Relaxed structures: R-3m Bi2Se3(0001) on Pnnm InS(010)

6 cells of Bi2Se3(0001) on 5 of InS(010), with [1-210] along [001]; the film is strained by +4.1% and −4.7% in the plane and +0.6% along its normal. The learned potential PET-MAD placed the film on the substrate, for up to three pairs of terminations. DFT then relaxed up to 6 Å on each side of the interface, with the rest of the substrate held and the rest of the film rigid, and the same atoms of each slab alone.

The interface (36 Bi, 50 In, 50 S and 54 Se atoms), relaxed in r2SCAN+rVV10:
190
Lattice="3.9544 0 0 0 22.4384 0 0 0 69.12" pbc="T T F"
S 1.962 1.84 7.052
S 1.962 6.327 7.052
S 1.962 10.815 7.052
S 1.962 15.303 7.052
S 1.962 19.79 7.052
In 3.935 0.785 8.036
In 3.935 5.273 8.036
In 3.935 9.761 8.036
In 3.935 14.248 8.036
In 3.935 18.736 8.036
In 0.001 3.924 10.463
In 0.001 8.412 10.463
In 0.001 12.9 10.463
In 0.001 17.387 10.463
In 0.001 21.875 10.463
S 1.977 2.329 10.798
S 1.977 6.816 10.798
S 1.977 11.304 10.798
S 1.977 15.792 10.798
S 1.977 20.279 10.798
S 0 0.085 12.895
S 0 4.572 12.895
S 0 9.06 12.895
S 0 13.548 12.895
S 0 18.035 12.895
In 1.977 1.684 13.256
In 1.977 6.171 13.256
In 1.977 10.659 13.256
In 1.977 15.147 13.256
In 1.977 19.634 13.256
In 1.977 2.804 15.806
In 1.977 7.292 15.806
In 1.977 11.779 15.806
In 1.977 16.267 15.806
In 1.977 20.755 15.806
S 0 4.403 16.167
S 0 8.891 16.167
S 0 13.378 16.167
S 0 17.866 16.167
S 0 22.354 16.167
S 1.977 2.159 18.245
S 1.977 6.647 18.245
S 1.977 11.135 18.245
S 1.977 15.622 18.245
S 1.977 20.11 18.245
In 0 0.56 18.606
In 0 5.048 18.606
In 0 9.535 18.606
In 0 14.023 18.606
In 0 18.511 18.606
In 0 3.928 21.156
In 0 8.415 21.156
In 0 12.903 21.156
In 0 17.391 21.156
In 0 21.878 21.156
S 1.977 2.328 21.517
S 1.977 6.816 21.517
S 1.977 11.304 21.517
S 1.977 15.792 21.517
S 1.977 20.279 21.517
S 0 0.085 23.595
S 0 4.572 23.595
S 0 9.06 23.595
S 0 13.548 23.595
S 0 18.035 23.595
In 1.977 1.684 23.956
In 1.977 6.171 23.956
In 1.977 10.659 23.956
In 1.977 15.147 23.956
In 1.977 19.634 23.956
In 1.977 2.804 26.506
In 1.977 7.292 26.506
In 1.977 11.779 26.506
In 1.977 16.267 26.506
In 1.977 20.755 26.506
S 0 4.403 26.866
S 0 8.891 26.866
S 0 13.378 26.866
S 0 17.866 26.866
S 0 22.354 26.866
S 2.017 2.22 28.914
S 2.047 15.449 28.934
S 1.849 6.45 28.954
S 2.083 11.138 28.987
S 1.861 20.169 29.009
In 0.056 0.557 29.343
In 3.783 4.681 29.307
In 0.103 9.575 29.324
In 0.076 13.727 29.346
In 3.825 18.6 29.321
In 0.804 7.642 31.219
In 3.005 16.662 31.195
In 3.053 4.148 31.921
In 0.637 13.104 32.004
In 0.613 0.366 32.085
S 2.767 6.722 32.534
S 1.021 15.746 32.48
S 2.602 11.888 32.747
S 1.067 2.953 32.873
S 2.58 21.777 33.054
Se 2.796 1.905 35.637
Se 0.779 5.637 35.578
Se 2.75 9.389 35.559
Se 0.754 13.194 35.61
Se 2.755 16.898 35.598
Se 0.752 20.573 35.627
Bi 0.771 8.091 37.124
Bi 2.739 11.843 37.128
Bi 0.798 0.589 37.172
Bi 2.766 4.339 37.157
Bi 0.769 15.599 37.169
Bi 2.742 19.305 37.176
Se 0.779 3.009 39.094
Se 2.752 6.76 39.091
Se 0.764 10.494 39.067
Se 2.752 14.219 39.084
Se 0.763 17.954 39.136
Se 2.775 21.711 39.116
Bi 2.755 1.635 41.037
Bi 0.777 5.374 41.037
Bi 2.755 9.114 41.037
Bi 0.777 12.854 41.037
Bi 2.755 16.593 41.037
Bi 0.777 20.333 41.037
Se 0.775 0.346 42.6
Se 2.752 4.086 42.6
Se 0.775 7.826 42.6
Se 2.752 11.565 42.6
Se 0.775 15.305 42.6
Se 2.752 19.045 42.6
Se 0.78 2.982 45.376
Se 2.757 6.721 45.376
Se 0.78 10.461 45.376
Se 2.757 14.201 45.376
Se 0.78 17.941 45.376
Se 2.757 21.68 45.376
Bi 2.76 1.697 46.94
Bi 0.783 5.437 46.94
Bi 2.76 9.176 46.94
Bi 0.783 12.916 46.94
Bi 2.76 16.656 46.94
Bi 0.783 20.395 46.94
Se 0.78 0.422 48.882
Se 2.757 4.161 48.882
Se 0.78 7.901 48.882
Se 2.757 11.641 48.882
Se 0.78 15.381 48.882
Se 2.757 19.12 48.882
Bi 0.777 2.881 50.828
Bi 2.755 6.621 50.828
Bi 0.777 10.361 50.828
Bi 2.755 14.1 50.828
Bi 0.777 17.84 50.828
Bi 2.755 21.58 50.828
Se 2.752 1.593 52.391
Se 0.775 5.332 52.391
Se 2.752 9.072 52.391
Se 0.775 12.812 52.391
Se 2.752 16.552 52.391
Se 0.775 20.291 52.391
Se 0.78 0.488 55.166
Se 2.757 4.228 55.166
Se 0.78 7.968 55.166
Se 2.757 11.708 55.166
Se 0.78 15.447 55.166
Se 2.757 19.187 55.166
Bi 0.783 2.943 56.731
Bi 2.76 6.683 56.731
Bi 0.783 10.423 56.731
Bi 2.76 14.163 56.731
Bi 0.783 17.902 56.731
Bi 2.76 21.642 56.731
Se 2.76 1.597 58.644
Se 0.782 5.336 58.644
Se 2.76 9.076 58.644
Se 0.782 12.816 58.644
Se 2.76 16.555 58.644
Se 0.782 20.295 58.644
Bi 0.782 0.253 60.585
Bi 2.759 3.993 60.585
Bi 0.782 7.732 60.585
Bi 2.759 11.472 60.585
Bi 0.782 15.212 60.585
Bi 2.759 18.952 60.585
Se 0.781 2.699 62.131
Se 2.759 6.439 62.131
Se 0.781 10.179 62.131
Se 2.759 13.918 62.131
Se 0.781 17.658 62.131
Se 2.759 21.398 62.131

The strained slab of R-3m Bi2Se3(0001) alone (36 Bi and 54 Se atoms), relaxed in r2SCAN+rVV10:
90
Lattice="3.9544 0 0 0 22.4384 0 0 0 40.32" pbc="T T F"
Se 2.743 1.93 6.882
Se 0.765 5.67 6.883
Se 2.743 9.409 6.881
Se 0.766 13.148 6.883
Se 2.743 16.889 6.881
Se 0.765 20.629 6.882
Bi 0.766 0.629 8.436
Bi 2.743 4.368 8.437
Bi 0.766 8.11 8.436
Bi 2.743 11.847 8.437
Bi 0.766 15.589 8.436
Bi 2.743 19.328 8.436
Se 0.765 3.022 10.378
Se 2.743 6.762 10.377
Se 0.765 10.501 10.379
Se 2.743 14.241 10.377
Se 0.765 17.981 10.378
Se 2.743 21.72 10.377
Bi 2.744 1.657 12.317
Bi 0.767 5.397 12.317
Bi 2.744 9.137 12.317
Bi 0.767 12.877 12.317
Bi 2.744 16.616 12.317
Bi 0.767 20.356 12.317
Se 0.765 0.369 13.88
Se 2.742 4.109 13.88
Se 0.765 7.849 13.88
Se 2.742 11.588 13.88
Se 0.765 15.328 13.88
Se 2.742 19.068 13.88
Se 0.77 3.005 16.655
Se 2.747 6.744 16.655
Se 0.77 10.484 16.655
Se 2.747 14.224 16.655
Se 0.77 17.964 16.655
Se 2.747 21.703 16.655
Bi 2.75 1.72 18.22
Bi 0.773 5.46 18.22
Bi 2.75 9.199 18.22
Bi 0.773 12.939 18.22
Bi 2.75 16.679 18.22
Bi 0.773 20.419 18.22
Se 0.769 0.445 20.162
Se 2.747 4.184 20.162
Se 0.769 7.924 20.162
Se 2.747 11.664 20.162
Se 0.769 15.404 20.162
Se 2.747 19.143 20.162
Bi 0.767 2.904 22.108
Bi 2.744 6.644 22.108
Bi 0.767 10.383 22.108
Bi 2.744 14.123 22.108
Bi 0.767 17.863 22.108
Bi 2.744 21.603 22.108
Se 2.742 1.616 23.671
Se 0.765 5.356 23.671
Se 2.742 9.095 23.671
Se 0.765 12.835 23.671
Se 2.742 16.575 23.671
Se 0.765 20.314 23.671
Se 0.77 0.511 26.446
Se 2.747 4.251 26.446
Se 0.77 7.991 26.446
Se 2.747 11.731 26.446
Se 0.77 15.47 26.446
Se 2.747 19.21 26.446
Bi 0.773 2.966 28.01
Bi 2.75 6.706 28.01
Bi 0.773 10.446 28.01
Bi 2.75 14.186 28.01
Bi 0.773 17.925 28.01
Bi 2.75 21.665 28.01
Se 2.749 1.62 29.924
Se 0.772 5.359 29.924
Se 2.749 9.099 29.924
Se 0.772 12.839 29.924
Se 2.749 16.578 29.924
Se 0.772 20.318 29.924
Bi 0.771 0.276 31.865
Bi 2.749 4.016 31.865
Bi 0.771 7.755 31.865
Bi 2.749 11.495 31.865
Bi 0.771 15.235 31.865
Bi 2.749 18.975 31.865
Se 0.771 2.722 33.41
Se 2.748 6.462 33.41
Se 0.771 10.202 33.41
Se 2.748 13.941 33.41
Se 0.771 17.681 33.41
Se 2.748 21.421 33.41
